Relaxed structures from a DFT study of Al on In's site at the intrinsic stacking fault on (111) in InP (F-43m)

They can include metastable forms, forms that only their symmetry keeps from distorting, and reference structures, such as a clean host or a free molecule. Many lattices were held, and may come from another functional. Learned potentials proposed many of the starting structures, and made any amorphous part.

The perfect crystal (InP), relaxed in r2SCAN with the lattice free:
{"group": "F-43m", "cell": {"a": 5.947}, "sites": [["In", "4a", 0, 0, 0], ["P", "4d", 0.25, 0.25, 0.75]]}

A periodic cell with the fault and no guest (8 In and 8 P atoms), relaxed in r2SCAN:
16
Lattice="4.2048 0 0 2.1024 3.6415 0 0 0 27.4822" pbc="T T T"
P 0 0 2.566
In 4.205 2.428 3.424
P 4.205 2.428 5.999
In 2.102 1.214 6.857
P 2.102 1.214 9.432
In 0 0 10.294
P 0 0 12.875
In 2.102 1.214 13.736
P 2.102 1.214 16.317
In 0 0 17.174
P 0 0 19.749
In 4.205 2.428 20.607
P 4.205 2.428 23.182
In 2.102 1.214 24.04
P 2.102 1.214 26.615
In 0 0 27.473

A periodic cell with the fault and a point defect at one site (1 Al, 95 In and 96 P atoms), relaxed in r2SCAN:
192
Lattice="12.6145 -7.283 0 0 14.566 0 0 0 27.4822" pbc="T T T"
P 6.308 -3.642 2.57
P 10.509 -3.64 2.564
P -0.001 0 2.566
P 4.205 0 2.566
P 8.411 -0.001 2.571
P 2.102 3.641 2.566
P 6.31 3.643 2.565
P 10.511 3.641 2.57
P 0 7.284 2.57
P 4.204 7.284 2.571
P 8.408 7.282 2.57
P 2.102 10.922 2.564
In 8.411 -4.857 3.431
In 12.612 -4.854 3.422
In 6.306 -1.214 3.428
In 10.514 -1.215 3.431
In 4.207 2.429 3.422
In 8.408 2.426 3.432
In 2.102 6.068 3.428
In 6.305 6.069 3.432
In 10.512 6.069 3.428
In 0 9.712 3.431
In 4.205 9.713 3.431
In 2.102 13.349 3.422
P 12.611 -4.854 5.999
P 6.307 -1.215 6.005
P 10.517 -1.216 6.01
P 4.208 2.429 5.999
P 8.405 2.423 6.01
P 12.613 2.433 6.01
P 2.102 6.069 6.005
P 6.301 6.067 6.01
P 10.511 6.068 6.005
P 4.205 9.716 6.01
P 8.413 9.706 6.01
P 2.102 13.349 5.999
In 2.102 1.214 6.842
In 10.518 -6.073 6.872
In 4.205 -2.421 6.873
In 8.41 -2.429 6.863
In 6.301 1.209 6.873
In 10.512 1.213 6.867
In 0.006 4.851 6.872
In 4.198 4.852 6.873
In 8.408 4.854 6.863
In 2.101 8.498 6.863
In 6.307 8.497 6.867
In -0.001 12.145 6.873
P 8.408 -2.428 9.437
P 2.102 1.214 9.412
P 10.511 1.213 9.443
P 8.409 4.855 9.437
P 2.101 8.495 9.437
P 6.306 8.496 9.443
P 10.525 -6.076 9.451
P 4.202 -2.413 9.452
P 6.292 1.206 9.452
P 0.012 4.845 9.451
P 4.191 4.845 9.452
P 0 12.154 9.452
In 6.303 -3.639 10.301
In 10.512 -3.642 10.296
In 0.025 0.015 10.334
In 4.178 0.014 10.335
In 8.404 0 10.302
In 2.101 3.611 10.336
In 6.306 3.641 10.296
In 10.514 3.645 10.301
In 0.001 7.278 10.302
In 4.202 7.278 10.302
In 8.414 7.283 10.301
In 2.101 10.924 10.296
P 6.284 -3.624 12.882
P 10.506 -3.64 12.875
P 8.381 0.009 12.883
P 0.14 0.079 12.929
P 4.068 0.078 12.93
P 2.101 3.483 12.931
P 6.312 3.644 12.875
P 10.534 3.659 12.882
P 0.002 7.254 12.882
P 4.199 7.254 12.883
P 8.436 7.293 12.882
P 2.101 10.918 12.875
In 10.56 -6.067 13.732
In 4.176 -2.39 13.734
In 8.402 -2.425 13.736
Al 2.104 1.213 13.73
In 6.259 1.218 13.734
In 10.51 1.214 13.731
In 0.018 4.812 13.734
In 4.185 4.812 13.733
In 8.415 4.859 13.736
In 2.1 8.489 13.736
In 6.306 8.496 13.73
In 0.026 12.177 13.733
P 2.105 1.216 16.144
P 10.518 -6.069 16.312
P 4.203 -2.425 16.313
P 8.41 -2.428 16.316
P 6.304 1.214 16.313
P 10.512 1.214 16.311
P 0.002 4.853 16.313
P 4.204 4.852 16.313
P 8.41 4.856 16.316
P 2.102 8.497 16.316
P 6.308 8.496 16.311
P 0.003 12.143 16.313
In 0.03 0.017 17.13
In 4.18 0.014 17.13
In 2.103 3.613 17.131
In 6.306 -3.641 17.167
In 10.514 -3.642 17.169
In 8.408 0.001 17.167
In 6.307 3.641 17.17
In 10.515 3.643 17.167
In 0 7.282 17.168
In 4.205 7.281 17.167
In 8.413 7.285 17.167
In 2.103 10.926 17.169
P 6.305 -3.641 19.742
P 10.513 -3.641 19.745
P 0.014 0.008 19.713
P 4.193 0.008 19.713
P 8.409 0.003 19.742
P 2.103 3.627 19.713
P 6.308 3.642 19.745
P 10.516 3.642 19.742
P 0 7.281 19.743
P 4.207 7.281 19.742
P 8.413 7.286 19.742
P 2.104 10.924 19.745
In 8.409 -4.852 20.602
In 2.103 -1.21 20.595
In 6.297 -1.207 20.584
In 10.51 -1.213 20.602
In 0.003 2.427 20.595
In 4.203 2.427 20.596
In 8.412 2.431 20.602
In 2.104 6.057 20.584
In 6.311 6.07 20.602
In 10.525 6.076 20.584
In 0.002 9.709 20.603
In 4.205 9.709 20.603
P 8.409 -4.854 23.179
P 2.103 -1.212 23.173
P 6.303 -1.21 23.165
P 10.512 -1.213 23.178
P 0.001 2.427 23.173
P 4.205 2.428 23.173
P 8.411 2.429 23.179
P 2.103 6.063 23.165
P 6.309 6.07 23.179
P 10.518 6.073 23.164
P 0.001 9.709 23.179
P 4.205 9.71 23.179
In 10.513 -6.068 24.034
In 4.205 -2.426 24.034
In 8.405 -2.424 24.032
In 2.103 1.214 24.035
In 6.307 1.214 24.034
In 10.513 1.214 24.039
In 0.001 4.855 24.034
In 4.205 4.855 24.034
In 8.417 4.859 24.032
In 2.104 8.491 24.032
In 6.308 8.497 24.039
In 0.001 12.139 24.034
P 10.512 -6.069 26.611
P 4.205 -2.428 26.611
P 8.407 -2.426 26.61
P 2.103 1.214 26.612
P 6.308 1.214 26.612
P 10.512 1.214 26.616
P 0 4.856 26.611
P 4.205 4.856 26.612
P 8.413 4.857 26.61
P 2.103 8.493 26.61
P 6.308 8.497 26.616
P 0 12.138 26.611
In 6.307 -3.641 27.474
In 10.51 -3.64 27.468
In 0 0 27.471
In 4.205 0 27.471
In 8.41 0 27.475
In 2.103 3.642 27.471
In 6.31 3.643 27.469
In 10.513 3.642 27.475
In 0 7.283 27.474
In 4.205 7.283 27.475
In 8.41 7.283 27.475
In 2.103 10.922 27.469

A periodic cell with the fault and a point defect at one site (1 Al, 95 In and 96 P atoms), relaxed in r2SCAN:
192
Lattice="12.6145 -7.283 0 0 14.566 0 0 0 27.4822" pbc="T T T"
In 6.312 -3.644 -0.001
In 6.304 3.639 -0.001
In 0 7.288 -0.001
P 6.318 -3.647 2.578
P 10.513 -3.64 2.573
P 0 0 2.569
P 4.206 -0.001 2.573
P 8.41 0 2.566
P 2.102 3.642 2.573
P 6.298 3.636 2.578
P 10.511 3.641 2.573
P 0 7.294 2.578
P 4.205 7.283 2.566
P 8.409 7.282 2.573
P 2.104 10.924 2.573
In 8.42 -4.861 3.448
In 2.102 -1.214 3.43
In 6.31 -1.216 3.428
In 10.513 -1.21 3.428
In 0 2.427 3.43
In 4.195 2.422 3.448
In 8.407 2.426 3.428
In 2.102 6.073 3.428
In 6.305 6.067 3.428
In 10.513 6.069 3.43
In 0 9.722 3.448
In 4.209 9.709 3.428
P 8.433 -4.869 6.03
P 2.103 -1.214 6.006
P 6.313 -1.218 6.004
P 10.513 -1.207 6.004
P 0 2.428 6.006
P 4.183 2.415 6.03
P 8.404 2.424 6.004
P 2.102 6.076 6.004
P 6.302 6.065 6.004
P 10.512 6.069 6.006
P 0 9.737 6.03
P 4.212 9.707 6.004
In 10.539 -6.084 6.902
In 4.208 -2.429 6.856
In 8.416 -2.431 6.865
In 2.077 1.199 6.901
In 6.301 1.21 6.865
In 10.513 1.221 6.865
In 0 4.859 6.856
In 4.199 4.851 6.865
In 8.407 4.854 6.856
In 2.103 8.504 6.865
In 6.314 8.493 6.865
In 0 12.168 6.902
P 4.21 -2.431 9.429
P 8.434 -2.444 9.44
P 6.281 1.201 9.44
P 10.515 1.243 9.44
P 4.181 4.839 9.44
P 0 4.861 9.429
P 8.405 4.852 9.429
P 2.101 8.526 9.44
P 6.335 8.484 9.44
P 10.652 -6.149 9.491
P 1.964 1.134 9.49
P 0.001 12.298 9.491
In 10.541 -3.681 10.293
In 6.316 -3.646 10.291
Al 0.001 0 10.295
In 4.157 -0.005 10.293
In 8.41 0 10.293
In 2.075 3.602 10.293
In 6.3 3.637 10.291
In 10.532 3.686 10.293
In 0.001 7.292 10.291
In 4.206 7.283 10.293
In 8.459 7.278 10.292
In 2.083 10.968 10.293
P 0 0 12.706
P 6.307 -3.641 12.871
P 10.514 -3.644 12.871
P 4.202 0 12.871
P 8.41 0 12.873
P 2.101 3.639 12.871
P 6.308 3.641 12.871
P 10.514 3.644 12.871
P 0 7.283 12.871
P 4.205 7.283 12.873
P 8.413 7.283 12.871
P 2.101 10.927 12.872
In 10.538 -6.084 13.694
In 4.204 -2.427 13.73
In 8.41 -2.43 13.731
In 2.077 1.199 13.693
In 6.305 1.214 13.731
In 10.514 1.215 13.731
In 0 4.854 13.73
In 4.205 4.853 13.731
In 8.41 4.855 13.73
In 2.101 8.498 13.731
In 6.309 8.498 13.731
In 0 12.167 13.694
P 10.525 -6.076 16.283
P 4.207 -2.429 16.31
P 8.412 -2.429 16.312
P 2.09 1.206 16.282
P 6.305 1.213 16.312
P 10.513 1.216 16.312
P 0 4.857 16.31
P 4.203 4.854 16.312
P 8.408 4.854 16.31
P 2.103 8.499 16.312
P 6.309 8.496 16.312
P 0 12.152 16.283
In 10.515 -3.65 17.156
In 6.309 -3.642 17.169
In 0 0 17.175
In 4.196 0.002 17.156
In 8.41 0 17.169
In 2.1 3.632 17.156
In 6.307 3.641 17.169
In 10.519 3.648 17.157
In 0.001 7.284 17.169
In 4.205 7.283 17.169
In 8.419 7.285 17.156
In 2.097 10.931 17.157
P 6.307 -3.641 19.744
P 10.513 -3.646 19.735
P 0 0 19.748
P 4.201 0.001 19.735
P 8.41 0 19.745
P 2.103 3.637 19.735
P 6.308 3.642 19.744
P 10.516 3.644 19.735
P 0 7.282 19.744
P 4.205 7.283 19.745
P 8.414 7.285 19.735
P 2.099 10.927 19.735
In 8.41 -4.856 20.601
In 2.104 -1.215 20.604
In 6.304 -1.212 20.6
In 10.512 -1.218 20.6
In 0 2.429 20.604
In 4.205 2.427 20.601
In 8.414 2.429 20.6
In 2.103 6.065 20.599
In 6.311 6.071 20.6
In 10.511 6.068 20.604
In 0 9.711 20.601
In 4.202 9.712 20.6
P 8.41 -4.856 23.178
P 2.103 -1.214 23.181
P 6.306 -1.214 23.178
P 10.513 -1.216 23.178
P 0 2.428 23.181
P 4.205 2.427 23.178
P 8.411 2.429 23.178
P 2.102 6.067 23.178
P 6.309 6.069 23.178
P 10.511 6.068 23.181
P 0 9.71 23.178
P 4.204 9.712 23.178
In 10.512 -6.069 24.04
In 4.206 -2.428 24.044
In 8.409 -2.428 24.037
In 2.103 1.214 24.04
In 6.308 1.214 24.037
In 10.512 1.213 24.037
In 0 4.856 24.044
In 4.206 4.855 24.037
In 8.409 4.855 24.044
In 2.103 8.496 24.037
In 6.307 8.497 24.037
In 0 12.137 24.04
P 10.512 -6.069 26.617
P 4.208 -2.429 26.622
P 8.41 -2.428 26.615
P 2.103 1.214 26.617
P 6.307 1.214 26.615
P 10.513 1.214 26.615
P 0 4.858 26.622
P 4.205 4.855 26.615
P 8.407 4.854 26.622
P 2.102 8.497 26.615
P 6.308 8.497 26.615
P 0 12.137 26.617
In 10.512 -3.641 27.478
In 0 0 27.475
In 4.206 0 27.478
In 8.41 0 27.472
In 2.103 3.642 27.478
In 10.512 3.641 27.478
In 4.205 7.283 27.472
In 8.409 7.283 27.478
In 2.103 10.924 27.478

A periodic cell with the fault and a point defect at one site (1 Al, 95 In and 96 P atoms), relaxed in r2SCAN:
192
Lattice="12.6145 -7.283 0 0 14.566 0 0 0 27.4822" pbc="T T T"
P 6.304 -3.639 2.56
P 10.512 -3.642 2.562
P 0.001 0 2.564
P 4.206 0 2.562
P 8.41 0 2.569
P 2.103 3.641 2.562
P 6.312 3.643 2.56
P 10.513 3.641 2.562
P 0.001 7.278 2.56
P 4.205 7.283 2.569
P 8.41 7.283 2.562
P 2.103 10.924 2.562
In 8.407 -4.854 3.419
In 2.104 -1.214 3.422
In 6.307 -1.214 3.427
In 10.513 -1.215 3.427
In 0.001 2.428 3.422
In 4.209 2.429 3.419
In 8.411 2.429 3.427
In 2.103 6.068 3.427
In 6.309 6.069 3.427
In 10.512 6.069 3.422
In 0.001 9.707 3.419
In 4.205 9.712 3.427
P 8.407 -4.854 5.997
P 2.104 -1.215 5.999
P 6.307 -1.215 6.005
P 10.513 -1.214 6.005
P 0 2.429 5.999
P 4.208 2.429 5.997
P 8.409 2.428 6.005
P 2.101 6.069 6.005
P 6.308 6.068 6.005
P 10.511 6.069 5.999
P 0 9.707 5.997
P 4.206 9.711 6.005
In 10.51 -6.068 6.853
In 4.204 -2.427 6.867
In 8.411 -2.428 6.864
In 2.105 1.215 6.853
In 6.307 1.213 6.864
In 10.512 1.215 6.864
In 0 4.854 6.867
In 4.204 4.855 6.864
In 8.411 4.856 6.867
In 2.103 8.498 6.864
In 6.308 8.496 6.864
In 0 12.135 6.853
P 10.51 -6.068 9.428
P 4.202 -2.426 9.445
P 8.413 -2.429 9.442
P 2.104 1.215 9.428
P 6.304 1.212 9.442
P 10.512 1.218 9.442
P 0 4.852 9.445
P 4.202 4.854 9.442
P 8.413 4.857 9.445
P 2.103 8.501 9.442
P 6.31 8.495 9.442
P 0 12.136 9.428
In 6.307 -3.641 10.3
In 10.513 -3.648 10.311
In 0 0 10.278
In 4.198 0.003 10.311
In 8.41 0 10.303
In 2.102 3.635 10.311
In 6.308 3.642 10.3
In 10.518 3.646 10.311
In 0 7.283 10.3
In 4.205 7.283 10.303
In 8.416 7.286 10.311
In 2.097 10.929 10.311
P 10.513 -3.658 12.896
P 6.306 -3.641 12.881
P 0 0 12.854
P 4.19 0.008 12.896
P 8.41 0 12.886
P 2.101 3.625 12.896
P 6.308 3.642 12.881
P 10.526 3.651 12.896
P 0 7.281 12.881
P 4.204 7.283 12.886
P 8.424 7.291 12.896
P 2.088 10.934 12.896
In 4.202 -2.426 13.74
In 8.411 -2.431 13.743
In 6.303 1.214 13.743
In 10.514 1.217 13.743
In 0 4.853 13.74
In 4.202 4.852 13.743
In 8.411 4.857 13.74
In 2.1 8.5 13.743
In 6.311 8.497 13.743
In 10.538 -6.084 13.778
In 2.076 1.199 13.778
In 0 12.169 13.778
P 4.208 -2.429 16.32
P 8.431 -2.445 16.324
P 6.281 1.204 16.324
P 10.517 1.241 16.324
P 4.184 4.838 16.324
P 0 4.858 16.32
P 8.407 4.854 16.32
P 2.098 8.524 16.324
P 6.333 8.487 16.324
P 10.651 -6.149 16.373
P 1.964 1.134 16.373
P 0 12.298 16.373
In 10.536 -3.682 17.171
In 6.313 -3.644 17.174
Al 0 0 17.17
In 4.158 -0.001 17.171
In 8.41 0 17.168
In 2.078 3.601 17.171
In 6.302 3.638 17.174
In 10.535 3.683 17.171
In 0 7.289 17.174
In 4.205 7.283 17.168
In 8.457 7.283 17.171
In 2.08 10.965 17.171
P 0.001 -0.001 19.571
P 6.307 -3.641 19.748
P 10.512 -3.646 19.744
P 4.202 0.002 19.744
P 8.41 0 19.742
P 2.103 3.636 19.744
P 6.308 3.642 19.748
P 10.517 3.643 19.744
P 0 7.282 19.748
P 4.205 7.282 19.742
P 8.414 7.285 19.744
P 2.099 10.925 19.744
In 8.409 -4.855 20.605
In 2.077 -1.2 20.559
In 6.305 -1.212 20.599
In 10.512 -1.217 20.599
In 0 2.397 20.559
In 4.206 2.428 20.605
In 8.413 2.429 20.599
In 2.103 6.065 20.599
In 6.31 6.071 20.599
In 10.539 6.084 20.559
In 0.001 9.709 20.605
In 4.203 9.711 20.599
P 2.09 -1.206 23.143
P 0.001 2.411 23.142
P 10.527 6.077 23.142
P 8.409 -4.855 23.18
P 6.306 -1.211 23.175
P 10.512 -1.218 23.175
P 4.207 2.428 23.18
P 8.414 2.428 23.175
P 2.104 6.065 23.175
P 6.31 6.071 23.175
P 0.001 9.709 23.18
P 4.202 9.711 23.175
In 10.516 -6.071 24.028
In 4.193 -2.421 24.016
In 8.408 -2.427 24.036
In 2.101 1.212 24.028
In 6.311 1.216 24.036
In 10.514 1.21 24.036
In 0.001 4.84 24.016
In 4.209 4.856 24.036
In 8.424 4.863 24.016
In 2.103 8.493 24.036
In 6.306 8.499 24.036
In 0.001 12.141 24.028
P 10.514 -6.07 26.605
P 4.199 -2.424 26.597
P 8.409 -2.427 26.612
P 2.102 1.213 26.605
P 6.31 1.214 26.612
P 10.513 1.211 26.612
P 0.001 4.848 26.597
P 4.207 4.856 26.612
P 8.417 4.859 26.597
P 2.103 8.494 26.612
P 6.306 8.497 26.612
P 0.001 12.139 26.605
In 6.302 -3.638 27.464
In 10.513 -3.643 27.466
In 0.001 0 27.469
In 4.205 0 27.466
In 8.411 0 27.474
In 2.103 3.64 27.466
In 6.315 3.645 27.464
In 10.514 3.642 27.466
In 0.001 7.275 27.464
In 4.206 7.283 27.474
In 8.411 7.283 27.466
In 2.103 10.924 27.466

A periodic cell with the fault and a point defect at one site (1 Al, 95 In and 96 P atoms), relaxed in r2SCAN:
192
Lattice="12.6145 -7.283 0 0 14.566 0 0 0 27.4822" pbc="T T T"
P 0.013 0.007 2.529
P 4.193 0.007 2.529
P 2.103 3.627 2.529
P 6.305 -3.641 2.559
P 10.512 -3.641 2.564
P 8.408 0.002 2.56
P 6.309 3.642 2.564
P 10.516 3.642 2.56
P 0 7.28 2.559
P 4.206 7.28 2.56
P 8.413 7.285 2.56
P 2.103 10.924 2.564
In 8.408 -4.853 3.42
In 2.103 -1.21 3.413
In 6.296 -1.207 3.402
In 10.51 -1.213 3.42
In 0.004 2.426 3.413
In 4.203 2.426 3.413
In 8.412 2.43 3.421
In 2.103 6.055 3.402
In 6.311 6.07 3.421
In 10.525 6.076 3.402
In 0.002 9.708 3.42
In 4.205 9.708 3.42
P 8.409 -4.855 5.996
P 2.103 -1.213 5.99
P 6.303 -1.211 5.983
P 10.512 -1.213 5.997
P 0.002 2.427 5.99
P 4.204 2.427 5.99
P 8.412 2.428 5.997
P 2.103 6.063 5.983
P 6.309 6.07 5.997
P 10.518 6.072 5.983
P 0.001 9.709 5.997
P 4.205 9.709 5.997
In 8.405 -2.425 6.849
In 8.416 4.858 6.849
In 2.103 8.491 6.849
In 10.514 -6.069 6.852
In 4.205 -2.427 6.852
In 2.103 1.214 6.854
In 6.307 1.214 6.851
In 10.513 1.214 6.858
In 0.001 4.854 6.852
In 4.205 4.854 6.852
In 6.308 8.497 6.858
In 0.001 12.139 6.852
P 10.513 -6.07 9.429
P 4.206 -2.428 9.428
P 8.408 -2.427 9.427
P 2.103 1.214 9.43
P 6.308 1.213 9.428
P 10.513 1.214 9.434
P 0.001 4.855 9.429
P 4.205 4.855 9.429
P 8.412 4.856 9.427
P 2.103 8.494 9.427
P 6.308 8.497 9.434
P 0 12.138 9.429
In 6.308 -3.64 10.296
In 10.512 -3.641 10.291
In 0.001 0 10.295
In 4.206 0 10.294
In 8.409 -0.001 10.296
In 2.103 3.642 10.294
In 6.309 3.642 10.291
In 10.513 3.643 10.296
In 0.002 7.282 10.296
In 4.204 7.282 10.296
In 8.411 7.282 10.295
In 2.103 10.923 10.291
P 6.308 -3.64 12.879
P 10.513 -3.642 12.874
P -0.001 -0.001 12.877
P 4.205 -0.001 12.876
P 8.409 -0.002 12.878
P 2.102 3.642 12.876
P 6.307 3.641 12.874
P 10.511 3.643 12.878
P 0.002 7.283 12.879
P 4.203 7.283 12.878
P 8.41 7.281 12.878
P 2.102 10.925 12.874
In 10.512 -6.069 13.74
In 4.204 -2.428 13.74
In 8.413 -2.43 13.744
In 2.102 1.213 13.737
In 6.307 1.214 13.74
In 10.512 1.213 13.737
In -0.001 4.854 13.74
In 4.205 4.854 13.74
In 8.406 4.853 13.744
In 2.102 8.5 13.744
In 6.307 8.497 13.737
In 0 12.137 13.74
P 4.206 -2.428 16.323
P 8.419 -2.434 16.328
P 2.102 1.214 16.319
P 6.308 1.212 16.323
P 10.512 1.214 16.318
P 8.4 4.849 16.328
P 0.001 4.856 16.323
P 4.204 4.856 16.323
P 12.613 4.855 16.323
P 2.102 8.508 16.328
P 6.307 8.497 16.318
P 10.512 8.495 16.323
In 6.311 -3.642 17.178
In 10.523 -3.648 17.195
In 0.001 0 17.179
In 4.204 0 17.178
In 8.412 -0.003 17.177
In 2.103 3.641 17.178
In 6.297 3.635 17.195
In 10.509 3.641 17.177
In 0.001 7.286 17.178
In 4.204 7.286 17.177
In 8.407 7.28 17.177
In 2.102 10.937 17.196
P 10.534 -3.655 19.777
P 6.313 -3.644 19.753
P 0 0 19.755
P 4.206 -0.001 19.754
P 8.415 -0.004 19.753
P 2.103 3.642 19.754
P 6.285 3.629 19.777
P 10.506 3.639 19.753
P 0.001 7.289 19.753
P 4.204 7.289 19.753
P 8.405 7.279 19.753
P 2.103 10.95 19.777
In 8.416 -4.859 20.613
In 2.103 -1.184 20.649
In 6.31 -1.215 20.607
In 10.518 -1.218 20.613
In 0.026 2.413 20.649
In 4.179 2.413 20.648
In 8.404 2.424 20.613
In 2.103 6.072 20.607
In 6.302 6.065 20.613
In 10.51 6.068 20.607
In 0.001 9.718 20.613
In 4.205 9.717 20.613
P 8.436 -4.866 23.189
P 6.31 -1.215 23.182
P 10.535 -1.23 23.188
P 2.103 -1.056 23.239
P 0.138 2.348 23.239
P 4.07 2.35 23.238
P 8.385 2.417 23.188
P 2.103 6.072 23.182
P 6.286 6.053 23.188
P 10.51 6.068 23.182
P 0.004 9.738 23.189
P 4.202 9.738 23.188
In 10.56 -6.07 24.038
In 4.183 -2.387 24.038
In 8.417 -2.431 24.037
Al 2.105 1.215 24.035
In 6.261 1.212 24.038
In 10.512 1.214 24.036
In 0.025 4.815 24.037
In 4.181 4.816 24.038
In 8.405 4.852 24.037
In 2.103 8.504 24.037
In 6.308 8.496 24.036
In 0.023 12.18 24.038
P 2.103 1.214 26.439
P 10.516 -6.068 26.611
P 4.202 -2.425 26.611
P 8.41 -2.427 26.612
P 6.304 1.216 26.611
P 10.513 1.214 26.611
P 0.001 4.851 26.611
P 4.205 4.852 26.611
P 8.411 4.856 26.613
P 2.103 8.497 26.612
P 6.308 8.497 26.611
P 0.004 12.141 26.611
In 0.027 0.015 27.428
In 4.179 0.016 27.427
In 2.103 3.611 27.427
In 6.306 -3.64 27.466
In 10.512 -3.641 27.471
In 8.408 0.001 27.467
In 6.308 3.642 27.471
In 10.515 3.643 27.467
In 0.001 7.28 27.465
In 4.206 7.281 27.467
In 8.413 7.284 27.467
In 2.103 10.924 27.471

A periodic cell with the fault and a point defect at one site (1 Al, 95 In and 96 P atoms), relaxed in r2SCAN:
192
Lattice="12.6145 -7.283 0 0 14.566 0 0 0 27.4822" pbc="T T T"
P 0.001 0 2.393
P 6.308 -3.641 2.564
P 10.513 -3.645 2.562
P 4.203 0.002 2.562
P 8.41 0 2.562
P 2.103 3.638 2.563
P 6.308 3.642 2.564
P 10.516 3.643 2.563
P 0.001 7.283 2.564
P 4.205 7.283 2.562
P 8.413 7.285 2.562
P 2.1 10.926 2.563
In 8.41 -4.855 3.422
In 2.078 -1.199 3.379
In 6.306 -1.213 3.418
In 10.513 -1.216 3.418
In 0.001 2.398 3.379
In 4.206 2.428 3.422
In 8.412 2.429 3.418
In 2.103 6.067 3.418
In 6.31 6.07 3.418
In 10.538 6.084 3.379
In 0.001 9.71 3.422
In 4.204 9.712 3.418
P 8.408 -4.855 5.997
P 2.088 -1.206 5.962
P 6.305 -1.211 5.994
P 10.51 -1.216 5.994
P -0.001 2.413 5.962
P 4.205 2.428 5.997
P 8.412 2.428 5.994
P 2.103 6.067 5.994
P 6.308 6.072 5.994
P 10.525 6.077 5.963
P -0.001 9.71 5.997
P 4.201 9.711 5.994
In 10.514 -6.07 6.846
In 4.192 -2.42 6.835
In 2.099 1.213 6.846
In -0.001 4.841 6.835
In 8.421 4.863 6.835
In -0.001 12.142 6.847
In 8.406 -2.427 6.854
In 6.308 1.217 6.854
In 10.513 1.212 6.854
In 4.207 4.856 6.854
In 2.101 8.495 6.854
In 6.305 8.5 6.854
P 10.511 -6.069 9.423
P 4.197 -2.424 9.415
P 8.407 -2.427 9.43
P 12.613 -2.433 9.415
P 2.099 1.214 9.423
P 6.306 1.215 9.43
P 10.51 1.214 9.43
P 4.204 4.856 9.43
P 8.413 4.859 9.415
P 12.613 4.858 9.423
P 2.1 8.497 9.43
P 6.305 8.498 9.43
In 12.613 -7.282 10.291
In 6.3 -3.637 10.286
In 10.511 -3.642 10.289
In 4.202 0.001 10.289
In 8.408 0.001 10.293
In 12.613 -0.006 10.286
In 2.1 3.641 10.289
In 6.311 3.646 10.286
In 10.511 3.644 10.289
In 4.203 7.284 10.293
In 8.409 7.284 10.289
In 2.1 10.926 10.289
P 12.612 -7.282 12.873
P 6.303 -3.639 12.87
P 10.511 -3.64 12.872
P 4.203 0 12.872
P 8.408 0.001 12.875
P 12.612 -0.002 12.87
P 2.099 3.642 12.872
P 6.307 3.644 12.87
P 10.51 3.643 12.872
P 4.203 7.284 12.875
P 8.408 7.283 12.872
P 2.101 10.926 12.872
In 10.509 -6.068 13.735
In 4.203 -2.427 13.74
In 8.407 -2.428 13.734
In 12.613 -2.427 13.74
In 2.1 1.215 13.735
In 6.305 1.216 13.734
In 10.512 1.215 13.734
In 4.204 4.855 13.734
In 8.408 4.856 13.74
In 12.612 4.856 13.735
In 2.099 8.497 13.734
In 6.306 8.499 13.734
P 10.511 -6.068 16.318
P 4.206 -2.428 16.323
P 8.409 -2.428 16.317
P 2.102 1.215 16.318
P 6.306 1.215 16.317
P 10.512 1.215 16.317
P -0.001 4.859 16.323
P 4.204 4.855 16.317
P 8.406 4.855 16.323
P 2.101 8.498 16.317
P 6.307 8.498 16.317
P -0.001 12.139 16.318
In 6.311 -3.643 17.182
In 10.511 -3.641 17.178
In -0.001 0.001 17.175
In 4.204 0.001 17.178
In 8.409 0.001 17.172
In 2.102 3.642 17.178
In 6.303 3.64 17.182
In 10.512 3.642 17.178
In -0.001 7.288 17.182
In 4.204 7.284 17.172
In 8.409 7.284 17.178
In 2.102 10.925 17.178
P 8.41 0.001 19.748
P 4.205 7.284 19.748
P 6.318 -3.647 19.76
P 10.513 -3.639 19.755
P 0 0.001 19.751
P 4.206 -0.001 19.755
P 2.102 3.643 19.755
P 6.298 3.637 19.76
P 10.511 3.642 19.755
P 0.001 7.295 19.76
P 8.409 7.282 19.755
P 2.104 10.925 19.755
In 8.421 -4.861 20.629
In 2.102 -1.213 20.612
In 6.31 -1.216 20.61
In 10.514 -1.21 20.61
In 0.001 2.428 20.612
In 4.195 2.422 20.629
In 8.407 2.427 20.61
In 2.102 6.073 20.61
In 6.305 6.067 20.61
In 10.513 6.07 20.612
In 0.001 9.724 20.629
In 4.209 9.71 20.61
P 8.434 -4.868 23.211
P 2.105 -1.214 23.188
P 6.314 -1.217 23.186
P 10.514 -1.207 23.186
P 0.002 2.429 23.188
P 4.184 2.415 23.212
P 8.406 2.426 23.186
P 2.103 6.076 23.186
P 6.304 6.066 23.186
P 10.513 6.069 23.188
P 0.002 9.737 23.212
P 4.212 9.709 23.186
In 4.209 -2.428 24.041
In 8.417 -2.431 24.046
In 6.303 1.211 24.047
In 10.514 1.221 24.047
In 0.002 4.858 24.041
In 4.201 4.852 24.047
In 8.409 4.855 24.041
In 2.104 8.504 24.047
In 6.315 8.494 24.047
In 10.54 -6.084 24.083
In 2.078 1.199 24.084
In 0.002 12.169 24.084
P 4.21 -2.429 26.615
P 8.434 -2.444 26.622
P 6.283 1.203 26.622
P 10.517 1.242 26.622
P 4.184 4.839 26.622
P 0.001 4.859 26.615
P 8.409 4.854 26.615
P 2.101 8.524 26.622
P 6.335 8.486 26.622
P 10.652 -6.149 26.673
P 1.967 1.135 26.673
P 0.002 12.297 26.674
In 10.538 -3.681 27.471
In 6.315 -3.645 27.471
Al 0.002 0 27.472
In 4.16 -0.001 27.471
In 8.411 0 27.469
In 2.079 3.602 27.471
In 6.303 3.639 27.47
In 10.536 3.683 27.471
In 0.002 7.29 27.471
In 4.207 7.283 27.469
In 8.459 7.282 27.471
In 2.082 10.966 27.471
